Relaxed structures: amorphous Si84Mg10P6 oxide

A learned potential made each cell by melting and quenching, and DFT then relaxed it at 0 K.

A cell of the glass, with its volume free (Mg3O66P2Si29), relaxed in r2SCAN+rVV10:
100
Lattice="11.4979 0 0 0 11.4979 0 0 0 11.4979" pbc="T T T"
Si 2.992 2.36 0.078
O 1.279 5.655 0.144
O 4.569 2.498 0.463
O 2.039 8.087 0.645
Si 10.083 3.716 0.677
O 10.253 6.97 0.823
O 6.373 10.968 0.833
Si 5.757 3.468 0.902
O 7.305 7.494 0.966
O 5.043 8.816 0.999
O 10.256 10.885 1.064
O 3.245 11.029 1.08
O 2.047 2.249 1.336
O 9.501 2.333 1.293
Si 1.86 6.565 1.314
O 6.922 2.621 1.6
O 10.437 4.678 1.947
O 3.285 6.166 1.874
O 5.272 4.547 1.999
Si 6.208 8.167 1.973
Mg 2.688 9.434 2.019
Si 10.657 6.248 2.235
Mg 2.056 0.65 2.293
Si 8.25 2.071 2.308
O 1.061 10.452 2.41
Si 10.946 10.546 2.438
Si 6.7 10.977 2.425
O 0.74 6.616 2.476
O 7.929 0.498 2.622
Si 4.581 5.779 2.737
O 6.887 9.396 2.817
O 5.649 6.982 2.881
O 10.311 9.175 3.054
O 3.495 8.649 3.508
O 5.489 11.484 3.454
O 10.672 0.182 3.607
O 9.861 6.749 3.558
O 8.543 2.913 3.679
O 3.148 0.763 3.878
O 4.145 5.41 4.258
Si 10.081 8.207 4.296
P 4.368 0.216 4.5
O 6.02 3.58 5.028
Si 3.725 8.843 5.04
Si 10.23 0.529 5.095
O 8.768 8.712 5.146
Si 8.987 2.475 5.171
O 11.408 8.158 5.244
O 8.609 0.854 5.282
O 10.605 2.133 5.323
O 4.098 10.445 5.329
Si 4.982 4.792 5.475
O 4.936 1.166 5.583
O 5.103 8.15 5.612
O 2.494 8.336 5.955
Si 5.322 2.614 6.18
O 10.706 10.926 6.165
O 5.82 5.92 6.299
O 8.447 3.372 6.4
O 4.142 3.743 6.45
Si 0.983 8.131 6.456
Si 8.321 8.953 6.701
P 5.647 7.387 6.863
O 7.134 7.882 7.003
O 0.747 6.747 7.276
O 7.916 10.433 7.297
O 6.245 2.388 7.467
O 9.729 8.701 7.487
O 0.706 9.353 7.537
Si 10.737 10.009 7.503
Si 7.791 2.799 7.782
O 4.86 7.472 8.079
O 8.553 1.437 8.168
Si 8.498 11.365 8.557
O 10.164 10.91 8.736
O 7.852 3.936 8.919
Si 0.671 6.462 8.857
O 0.97 4.917 9.161
O 10.716 6.706 9.603
O 1.719 7.499 9.579
O 7.996 11.11 10.019
O 7.538 6.311 10.079
Si 7.664 4.701 10.332
O 6.475 8.844 10.382
O 2.111 10.08 10.353
O 4.617 10.593 10.383
O 2.879 1.115 10.507
O 8.962 8.433 10.636
O 2.571 3.63 10.661
Si 1.155 4.351 10.671
Si 1.499 8.659 10.667
O 11.386 8.887 10.84
Si 10.349 7.626 10.87
Si 7.496 7.713 10.865
Mg 9.625 10.479 10.867
Si 3.203 11.122 10.978
O 6.326 4.22 11.083
O 11.366 3.512 11.2
O 8.941 4.439 11.278
Si 5.662 9.874 11.342

A cell of the glass, with its volume free (Mg4O65P2Si28), relaxed in r2SCAN+rVV10:
99
Lattice="11.2349 0 0 0 11.2349 0 0 0 11.2349" pbc="T T T"
O 11.2 4.567 0.041
Si 1.758 11.219 0.072
O 2.357 5.039 0.596
O 2.033 1.366 0.877
Mg 4.099 4.46 0.895
O 5.444 5.739 0.929
O 2.262 10.038 1.044
O 4.96 9.381 1.138
P 1.032 4.684 1.174
Si 8.144 10.757 1.207
O 6.635 0.033 1.388
O 8.236 9.161 1.383
Si 11.006 7.181 1.584
O 7.724 4.728 1.877
O 1.075 3.416 2.012
Si 6.459 5.742 2.108
O 0.534 5.811 2.118
Si 2.305 2.278 2.184
O 3.742 3.034 2.18
O 9.528 7.045 2.184
O 0.503 8.464 2.152
Si 5.4 10.541 2.207
O 8.976 0.294 2.38
Si 1.785 9.404 2.449
Si 8.35 8.084 2.559
O 7.025 7.14 2.704
O 4.436 0.433 2.751
O 9.504 2.928 2.791
O 3.039 8.564 3.009
Si 8.179 3.823 3.114
Si 8.739 1.558 3.305
O 7.241 2.397 3.317
O 5.75 4.858 3.431
O 6.014 9.729 3.5
O 1.978 1.7 3.645
Mg 4.989 2.119 3.565
O 1.289 10.465 3.554
O 8.769 8.928 3.872
O 4.276 6.613 4.057
O 8.322 4.631 4.495
Si 3.266 7.887 4.462
Si 1.629 0.427 4.594
P 5.129 5.531 4.711
O 9.132 1.287 4.821
Si 5.687 9.538 5.079
O 1.915 7.543 5.158
O 4.324 8.725 5.35
Si 8.503 8.599 5.426
O 2.873 0.017 5.537
O 0.308 0.678 5.493
O 4.613 2.059 5.541
O 6.366 6.072 5.489
O 8.847 7.006 5.545
O 4.331 4.652 5.567
O 10.9 3.251 5.713
Si 7.97 5.675 5.667
O 6.941 8.783 5.736
Si 10.336 1.703 5.818
O 5.518 10.923 5.869
Si 4.24 0.63 6.17
O 9.392 9.449 6.448
O 2.033 2.687 6.713
Mg 1.056 7.287 6.782
Mg 3.809 3.325 6.891
Si 0.791 3.623 6.872
O 1.328 5.218 7.01
O 8.272 5.045 7.099
O 9.644 1.608 7.283
O 4.101 0.77 7.821
O 2.945 6.985 7.9
O 10.955 7.946 7.921
Si 9.71 8.916 7.984
O 3.513 9.492 8.06
O 5.582 7.668 8.164
O 11.174 3.475 8.282
Si 2.378 5.477 8.328
O 8.279 8.207 8.446
O 3.498 4.405 8.524
Si 4.026 8.022 8.543
Si 9.892 2.532 8.6
Si 8.476 5.056 8.713
O 9.986 10.221 8.908
Si 3.788 10.853 8.934
O 8.616 3.467 9.047
Si 6.947 7.557 9.096
O 9.842 5.727 9.259
O 7.267 5.955 9.327
O 1.312 5.872 9.475
O 10.244 1.534 9.79
O 2.538 0.031 9.885
O 5.03 10.471 9.933
Si 11.124 5.865 10.187
O 3.989 8.082 10.185
Si 10.117 11.21 10.16
O 6.569 8.34 10.476
Si 5.146 9.074 10.816
O 8.756 11.099 11.018
O 0.19 10.91 11.059
O 10.991 7.136 11.197

A cell of the glass, with its volume free (Mg3O66P2Si29), relaxed in r2SCAN+rVV10:
100
Lattice="11.2475 0 0 0 11.2475 0 0 0 11.2475" pbc="T T T"
Si 10.106 5.46 0.09
Si 10.668 9.369 0.099
Si 2.106 6.198 0.208
O 3.337 9.518 0.195
O 9.303 10.2 0.319
O 0.354 6.049 0.553
O 6.3 6.756 0.582
O 10.413 1.944 0.704
O 8.789 6.042 0.887
Si 6.836 1.691 1.272
O 7.178 0.115 1.432
O 1.992 2.724 1.417
O 8.149 2.564 1.504
O 10.838 8.51 1.469
Si 7.379 6.083 1.605
O 2.886 0.289 1.715
O 10.245 4.337 1.732
Si 8.535 10.544 1.72
Si 3.171 9.976 1.769
Si 9.682 2.84 1.93
O 2.337 6.053 1.9
O 6.774 4.66 2.057
O 5.705 2.233 2.314
O 2.029 9.029 2.42
Si 2.113 1.504 2.473
O 9.578 0.163 2.564
Mg 0.419 5.379 2.573
O 8.243 9.252 2.628
O 4.525 9.648 2.581
O 4.262 4.421 2.663
Si 0.507 8.576 2.807
Si 5.729 3.765 2.863
O 0.712 0.899 2.981
Si 3.546 5.821 2.959
O 7.588 6.827 3.034
O 4.608 7.035 2.957
Si 10.791 0.019 3.622
O 9.718 2.638 3.574
O 0.514 7.192 3.617
Si 4.846 8.48 3.638
O 2.952 1.86 3.768
Si 7.758 8.237 3.768
O 11.226 9.726 3.821
O 1.034 4.065 3.857
O 6.288 8.695 4.279
O 6.119 3.643 4.424
O 2.906 5.764 4.486
O 7.632 1.434 4.609
Si 9.204 1.839 4.907
O 3.794 8.503 4.893
O 10.186 0.541 5.019
Si 1.963 4.451 5.05
O 8.683 8.145 5.098
Si 6.307 2.205 5.183
Mg 1.607 7.195 5.236
O 4.892 1.458 5.284
Si 3.284 1.798 5.352
O 2.898 3.368 5.795
O 1.1 5.43 6.13
O 2.541 0.754 6.276
O 9.692 6.046 6.288
O 9.383 2.535 6.362
Si 8.693 7.336 6.511
P 3.806 8.416 6.478
O 6.747 2.5 6.673
O 2.313 8.254 6.711
O 4.574 7.117 6.845
O 7.165 7.022 6.925
Si 11.029 5.55 7.108
O 4.382 9.633 7.108
O 5.844 4.893 7.393
Mg 2.767 10.662 7.559
Si 5.854 6.468 7.67
O 10.732 4.141 7.786
O 9.282 8.111 7.803
Si 9.514 3.064 7.899
Si 6.573 3.528 7.851
O 0.19 6.754 8.119
O 8.103 3.767 8.363
O 5.522 2.796 8.814
Si 10.234 7.486 8.979
O 9.962 1.999 9.073
O 2.304 9.733 9.175
O 5.669 6.746 9.251
O 10.611 8.767 9.868
O 9.677 6.379 9.959
O 1.053 2.382 10.214
Si 5.176 2.978 10.362
Si 10.695 2.551 10.454
O 10.192 4.076 10.483
O 3.66 2.51 10.636
P 2.09 9.241 10.551
O 5.419 4.534 10.74
Si 5.249 6.158 10.736
O 1.732 7.751 10.711
O 2.175 4.679 10.809
O 6.213 1.97 11.072
Si 2.221 3.092 11.089
O 3.755 6.554 11.138
O 0.928 10.087 11.231

A cell of the glass, with its volume free (Mg4O67P2Si29), relaxed in r2SCAN+rVV10:
102
Lattice="11.3731 0 0 0 11.3731 0 0 0 11.3731" pbc="T T T"
O 9.974 1.145 0.224
O 6.963 8.023 0.16
Si 9.7 10.906 0.169
Si 5.132 1.295 0.354
O 3.472 1.543 0.368
O 5.948 2.576 0.742
Si 5.506 7.6 0.736
Si 0.013 1.712 0.777
O 4.745 9.045 0.884
Si 7.389 3.315 1.099
Mg 2.9 6.406 1.219
O 6.798 4.842 1.337
O 5.298 0.18 1.52
O 9.928 10.24 1.627
O 0.581 0.461 1.754
O 0.136 2.966 1.78
Si 4.657 10.171 2.002
O 8.324 2.651 2.117
O 5.747 7.023 2.254
O 3.053 10.498 2.295
Mg 2.62 1.12 2.366
O 4.301 4.845 2.476
Si 5.864 5.426 2.48
O 2.64 7.824 2.544
Si 11.029 10.779 2.674
Si 2.258 9.226 3.117
O 0.69 9.631 3.11
O 1.937 4.212 3.24
Si 0.685 3.129 3.312
O 5.268 9.737 3.42
O 3.749 2.342 3.643
Si 3.519 3.941 3.604
O 1.292 1.725 3.866
O 6.494 5.014 3.899
O 10.179 11.314 3.957
O 7.713 10.191 4.057
O 10.874 3.697 4.199
O 2.807 9.626 4.627
Si 6.197 10.197 4.634
O 9.009 5.49 4.732
Si 8.988 10.731 4.897
Si 7.427 5.648 5.03
O 3.949 4.616 5.06
O 5.858 0.313 5.227
O 6.975 7.175 5.231
Mg 2.597 1.761 5.332
Si 10.033 4.377 5.349
O 9.532 9.436 5.717
O 8.385 0.407 5.994
O 6.003 9.332 6
O 0.642 10.127 5.992
Si 2.227 9.923 6.08
O 9.138 3.285 6.156
O 2.256 3.383 6.324
Si 6.858 0.8 6.425
O 11.053 5.038 6.412
O 2.44 5.991 6.45
P 3.191 4.566 6.454
O 7.108 4.934 6.458
O 0.007 7.631 6.457
Si 6.183 7.804 6.486
O 6.696 2.383 6.59
Si 10.857 9.154 6.567
O 2.734 0.068 6.675
O 4.717 7.222 6.793
Si 7.746 3.537 6.929
O 2.591 8.694 7.063
Si 3.201 7.201 7.297
Si 10.991 6.33 7.353
O 4.085 4.578 7.642
O 9.437 6.573 7.747
O 7.005 7.538 7.842
O 6.466 0.172 7.857
O 10.636 9.526 8.118
Si 2.772 0.144 8.391
O 8.066 3.605 8.523
O 0.496 6.159 8.686
Si 8.265 7.046 8.711
O 4.093 10.657 8.718
O 3.001 6.845 8.886
O 1.408 10.839 8.854
O 2.874 1.596 9.058
Si 5.627 11.006 9.115
Si 0.297 9.766 9.339
O 8.644 8.306 9.644
O 6.285 9.631 9.614
O 5.939 4.331 9.684
P 7.411 4.327 9.745
Mg 4.178 5.167 9.718
O 7.944 5.792 9.709
Si 1.523 6.893 9.735
O 1.087 8.452 9.759
O 5.587 0.741 10.285
Si 2.589 2.357 10.506
O 3.014 3.849 10.478
Si 7.533 9.121 10.501
O 10.836 10.335 10.563
O 1.065 1.943 10.949
O 8.052 3.604 10.925
O 8.222 10.466 11.085
O 1.669 6.294 11.162
O 4.553 6.559 11.353

A cell of the glass, with its volume free (Mg3O66P2Si29), relaxed in r2SCAN+rVV10:
100
Lattice="11.286 0 0 0 11.286 0 0 0 11.286" pbc="T T T"
O 4.316 6.467 0.048
Si 4.835 4.916 0.15
Si 0.584 5.84 0.25
O 5.578 1.01 0.331
O 0.116 4.317 0.447
O 7.745 10.686 0.496
O 10.765 6.97 0.742
Si 3.038 7.188 0.691
O 9.505 2.668 0.821
O 1.353 10.52 0.831
O 1.964 6.008 1.033
O 3.201 0.97 1.603
Si 4.807 0.853 1.717
O 4.911 4.618 1.738
O 9.726 9.274 1.655
Si 8.536 10.392 1.86
O 3.345 8.016 2.031
Si 1.969 0.071 2.09
Si 10.602 7.982 2.059
Si 9.257 2.125 2.323
O 9.173 0.514 2.358
O 5.188 10.699 2.366
O 5.245 2.112 2.634
O 0.783 8.264 2.665
O 0.858 0.981 2.78
O 7.894 2.831 2.852
Si 4.869 3.635 2.998
O 7.551 9.816 3.041
Si 2.296 8.643 3.106
O 2.443 10.242 3.162
O 9.824 7.214 3.252
O 10.336 2.592 3.447
Si 6.053 10.098 3.594
O 3.448 3.695 3.76
O 8.369 5.215 3.937
Si 0.246 1.702 4.09
Si 7.556 3.823 4.064
O 5.985 4.152 4.061
O 5.367 8.76 4.264
Si 9.435 6.276 4.461
O 2.763 8.129 4.556
O 5.981 11.259 4.738
O 3.52 1.233 4.753
O 1.3 2.726 4.778
Si 2.9 2.728 4.939
O 11.026 0.622 5.182
O 10.691 5.503 5.163
Si 4.099 8.683 5.314
O 7.886 3.187 5.536
Si 4.619 0.332 5.564
O 8.796 7.198 5.724
O 3.9 10.2 5.863
O 3.428 3.292 6.384
O 4.254 7.693 6.585
O 5.147 1.308 6.744
Si 10.982 5.057 6.683
Si 11.268 0.443 6.797
O 7.523 5.445 6.83
Si 7.413 3.807 6.938
O 10.712 3.529 7.04
P 8.501 6.597 7.131
O 0.029 10.145 7.191
O 1.277 1.203 7.293
Si 4.611 2.703 7.318
O 1.082 5.602 7.251
O 5.901 3.661 7.384
O 9.941 1.102 7.559
O 9.843 5.885 7.591
O 1.985 8.465 7.781
Si 3.47 7.839 8.009
Si 9.921 2.592 8.132
O 8.379 3.261 8.125
O 8.139 7.437 8.278
Si 0.612 9.172 8.358
O 3.867 11.15 8.433
O 3.162 6.351 8.65
Si 1.771 5.563 8.71
Mg 2.181 0.572 8.792
O 4.135 2.694 8.878
O 2.051 3.992 9.018
O 10.837 8.22 8.996
O 4.442 8.629 9.011
O 1.278 10.201 9.544
Si 4.584 10.207 9.458
O 10.499 2.765 9.636
Mg 9.743 6.769 9.574
P 2.983 3.074 9.846
O 6.127 10.542 9.792
O 0.706 6 9.889
O 7.602 1.57 10.129
Mg 7.492 3.479 10.079
O 2.251 1.863 10.269
O 9.132 4.81 10.43
O 6.084 4.59 10.571
Si 6.834 0.352 10.776
Si 2.121 9.794 10.897
O 3.656 10.278 10.852
Si 10.128 3.651 10.973
O 3.548 3.918 10.982
O 2.174 8.171 10.993

A cell of the glass, with its volume free (Mg4O67P2Si29), relaxed in r2SCAN+rVV10:
102
Lattice="11.2025 0 0 0 11.2025 0 0 0 11.2025" pbc="T T T"
O 0.058 9.84 0.007
O 0.984 2.147 0.119
O 10.584 4.236 0.569
O 2.273 11.111 0.594
O 5.411 9.773 0.718
O 9.814 6.745 0.771
O 7.74 8.442 0.768
Si 5.542 2.826 0.892
O 4.927 1.297 0.968
Si 0.584 3.325 1.13
O 3.153 6.359 1.05
Si 1.005 10.298 1.246
O 4.482 3.935 1.428
O 1.891 4.161 1.464
Si 8.663 7.467 1.646
Si 5.321 11.078 1.664
O 6.934 2.705 1.756
Si 3.258 4.92 1.847
O 1.506 8.96 2.05
O 0.243 0.117 2.267
O 7.653 6.375 2.319
O 6.794 0.102 2.35
O 0.049 2.766 2.6
O 9.387 8.322 2.812
Si 6.992 1.587 2.937
O 4.299 10.872 2.91
O 2.319 1.524 3.144
Si 0.67 1.366 3.257
O 3.24 5.179 3.424
O 8.654 4.283 3.555
Si 7.474 5.436 3.599
O 6.033 4.695 3.655
Si 1.676 8.925 3.665
O 8.333 1.703 3.84
Si 3.206 0.36 3.857
O 5.682 2.011 3.851
O 10.772 6.338 3.931
Mg 10.902 4.465 4.088
Si 10.202 7.793 4.123
O 2.13 10.384 4.134
O 2.615 7.835 4.34
O 0.196 8.921 4.381
Si 8.486 3.085 4.684
Si 5.668 3.44 4.652
O 0.181 1.199 4.758
Si 2.916 4.616 4.924
O 1.422 4.013 4.979
O 7.633 6.161 5.024
O 4.214 3.648 5.287
O 3.607 0.793 5.372
O 9.31 8.049 5.447
O 7.085 3.316 5.532
O 9.793 3.319 5.553
Mg 0.149 10.619 5.596
Si 3.228 7.464 5.812
O 4.766 8.014 5.809
O 3.105 5.869 5.95
Si 8.371 6.985 6.2
Mg 0.432 2.79 6.326
P 2.702 0.802 6.69
O 9.802 10.389 6.725
O 1.722 10.88 6.684
O 2.128 2.157 6.942
O 7.201 7.708 7.027
O 9.302 6.049 7.135
O 2.442 8.162 7.055
Si 5.687 8.261 7.124
O 5.789 9.843 7.455
O 9.944 1.502 7.597
Mg 9.19 3.272 7.571
O 10.951 4.124 7.742
P 9.388 0.12 7.811
O 3.786 0.539 7.765
O 7.842 0.151 7.984
O 0.645 6.617 8.01
Si 10.575 5.628 8.097
O 5.018 2.895 8.336
O 4.909 7.483 8.299
Si 1.529 7.919 8.37
O 7.674 3.257 8.579
O 0.486 9.121 8.621
Si 6.55 10.608 8.659
Si 4.444 1.502 8.898
O 6.101 5.29 9.042
Si 6.271 3.671 9.103
O 9.835 10.802 9.228
O 5.66 0.538 9.385
O 1.167 0.314 9.491
Si 5.102 6.444 9.513
O 9.94 5.71 9.601
Si 0.122 10.292 9.644
O 2.354 7.845 9.803
O 6.949 9.515 9.776
O 3.68 5.718 9.879
O 3.321 1.732 10.053
O 5.986 3.238 10.64
Si 1.994 1.066 10.662
Si 2.527 6.5 10.738
O 5.655 7.37 10.751
O 0.996 6.001 10.853
Si 10.619 5.699 11.055
Si 6.417 8.761 11.112
